Relaxed point defects in K4GeSn3O6 (R3)

Each is one defect in a periodic cell, named by the atoms that it adds and removes. Nearby atoms may have rearranged, and its site needn't be the most stable one. Unless it was free, the lattice is the bulk crystal's, which may come from another functional.

One K vacancy (Ge8K31O48Sn24, charge -1), relaxed in r2SCAN+rVV10:
111
Lattice="0 13.3336 -4.7775 -11.5472 6.6668 4.7775 11.5472 6.6668 4.7775" pbc="T T T"
Ge 0.002 13.335 -4.641
Sn -2.753 11.744 -2.429
Sn 2.743 11.748 -2.419
Sn 0.002 16.511 -2.436
Ge 0.016 6.675 -2.207
Ge -5.77 16.656 -2.209
Ge 5.765 16.678 -2.209
O 0.134 8.304 -1.304
O -4.416 15.736 -1.31
O 4.286 15.964 -1.313
K -2.827 8.419 -1.197
O -1.474 10.817 -1.159
O 2.903 13.322 -1.153
K 5.668 13.344 -1.197
O -1.423 15.841 -1.152
K -2.839 18.234 -1.198
Sn -0.001 9.967 -0.064
Sn -2.918 15.019 -0.058
Sn 2.919 15.017 -0.055
Sn -2.796 5.018 -0.024
Sn 2.841 5.035 -0.038
Sn -8.607 15.021 -0.041
Sn 8.595 15.073 -0.022
Sn -5.805 19.911 -0.025
Ge -5.764 10.003 0.182
Ge 5.772 10.007 0.181
Ge 0.002 19.997 0.181
O 0.053 1.677 0.949
O -10.127 19.118 0.962
O 10.065 19.215 0.951
K 0.012 6.668 1.142
O -4.394 9.087 1.071
O 4.287 9.278 1.075
O -5.659 11.646 1.084
O 5.876 11.651 1.072
K -5.778 16.654 1.141
K 5.765 16.677 1.142
O 1.37 19.08 1.082
O -1.484 19.267 1.064
K -2.797 1.726 1.211
O -1.368 4.291 1.246
O 2.789 6.635 1.25
K 5.673 6.684 1.206
K -2.803 11.591 1.175
K -8.594 11.747 1.207
K 2.912 11.777 1.179
O -7.196 14.267 1.25
K -0.104 16.633 1.174
O 8.51 16.677 1.241
K 11.45 16.714 1.211
K -8.653 21.559 1.213
K 2.925 21.57 1.205
O -1.33 9.085 1.27
O 4.345 14.296 1.264
O -2.999 16.616 1.258
O -7.145 19.03 1.255
O 4.418 19.093 1.259
Sn -2.927 8.376 2.341
Sn 2.939 8.362 2.347
Sn -5.771 13.273 2.344
Sn 5.76 13.281 2.334
Sn -2.832 18.344 2.336
Sn -8.603 8.355 2.351
Sn 8.607 8.375 2.352
Sn 2.831 18.367 2.352
Ge 0.004 13.337 2.575
O -5.672 4.971 3.461
O 5.873 4.997 3.46
K -5.771 9.99 3.532
K 5.778 10.006 3.532
O -10.155 12.417 3.459
O 1.375 12.416 3.485
O -1.485 12.607 3.478
O 10.074 12.605 3.452
O 0.111 14.983 3.487
K -0.01 20.002 3.532
O -4.404 22.427 3.456
O 4.284 22.588 3.451
K -8.597 5.073 3.582
K 2.934 5.078 3.595
O -7.196 7.608 3.644
O 4.348 7.62 3.642
O -2.997 9.968 3.637
K -0.101 10.014 3.592
O 8.553 9.97 3.64
K 11.453 10.023 3.576
O -7.113 12.417 3.65
O 4.428 12.417 3.648
K -8.614 14.919 3.593
K 2.93 14.905 3.594
K -2.824 15.083 3.592
O -1.422 17.614 3.638
O 2.771 19.961 3.642
K 5.684 20.003 3.594
K -2.855 24.908 3.576
O -1.35 22.421 3.65
Sn 5.767 6.613 4.733
Sn -2.835 11.688 4.737
Sn 2.841 11.703 4.741
Sn -0.007 16.614 4.733
O 0.101 8.307 5.857
K -0.001 13.333 5.925
O -4.402 15.761 5.856
O 4.3 15.935 5.853
K -2.836 8.41 5.987
O -1.424 10.934 6.024
O 2.789 13.302 6.025
K 5.684 13.34 5.99
O -1.356 15.759 6.032
K -2.845 18.252 5.986
Sn -0.007 9.939 7.122
